Relaxed structures: Ag2Cu3Se4

One point defect at a time was put into Ag2Cu3Se4: Ag vacancy (site 2 of 2); Cu-on-Ag antisite (site 2 of 2). The perfect cell has 36 atoms. Its lattice was held, and the atoms relaxed.

A neutral Ag vacancy (site 2 of 2) in Ag2Cu3Se4 (P-43m), 36-atom cell, relaxed in PBEsol (VASP):
{"group": "I-43m", "cell": {"a": 11.483}, "sites": [["Ag", "6b", 0, 0, 0.5], ["Ag", "8c", 0.2357, 0.2357, 0.7643], ["Cu", "24g", 0.0022, 0.2425, 0.2425], ["Se", "8c", 0.1099, 0.1099, 0.8901], ["Se", "24g", 0.1267, 0.1267, 0.3722]]}

A neutral Cu-on-Ag antisite (site 2 of 2) in Ag2Cu3Se4 (P-43m), 36-atom cell, relaxed in PBEsol (VASP):
{"group": "I-43m", "cell": {"a": 11.483}, "sites": [["Ag", "6b", 0, 0, 0.5], ["Ag", "8c", 0.2429, 0.2429, 0.7571], ["Cu", "2a", 0, 0, 0], ["Cu", "24g", 0.0006, 0.2482, 0.2482], ["Se", "8c", 0.1167, 0.1167, 0.8833], ["Se", "24g", 0.1255, 0.1255, 0.3737]]}
